Relaxed structures from a DFT study of a free-standing 3.1 nm thick (111) film of Cu (Fm-3m); 15 atomic layers

They can include metastable forms, forms that only their symmetry keeps from distorting, and reference structures, such as a clean host or a free molecule. Many lattices were held, and may come from another functional.

A film (15 Cu atoms), relaxed in PBEsol:
15
Lattice="2.5284 0 0 1.2642 2.1896 0 0 0 43.9" pbc="T T F"
Cu 2.528 1.46 7.603
Cu 1.264 0.73 9.641
Cu 0 0 11.685
Cu 2.528 1.46 13.734
Cu 1.264 0.73 15.789
Cu 0 0 17.842
Cu 2.528 1.46 19.898
Cu 1.264 0.73 21.95
Cu 0 0 24.002
Cu 2.528 1.46 26.058
Cu 1.264 0.73 28.111
Cu 0 0 30.166
Cu 2.528 1.46 32.215
Cu 1.264 0.73 34.259
Cu 0 0 36.297

A film (15 Cu atoms), relaxed in r2SCAN:
15
Lattice="2.5284 0 0 1.2642 2.1896 0 0 0 43.9" pbc="T T F"
Cu 2.528 1.46 7.572
Cu 1.264 0.73 9.622
Cu 0 0 11.68
Cu 2.528 1.46 13.738
Cu 1.264 0.73 15.798
Cu 0 0 17.854
Cu 2.528 1.46 19.903
Cu 1.264 0.73 21.95
Cu 0 0 23.997
Cu 2.528 1.46 26.046
Cu 1.264 0.73 28.102
Cu 0 0 30.162
Cu 2.528 1.46 32.22
Cu 1.264 0.73 34.278
Cu 0 0 36.328
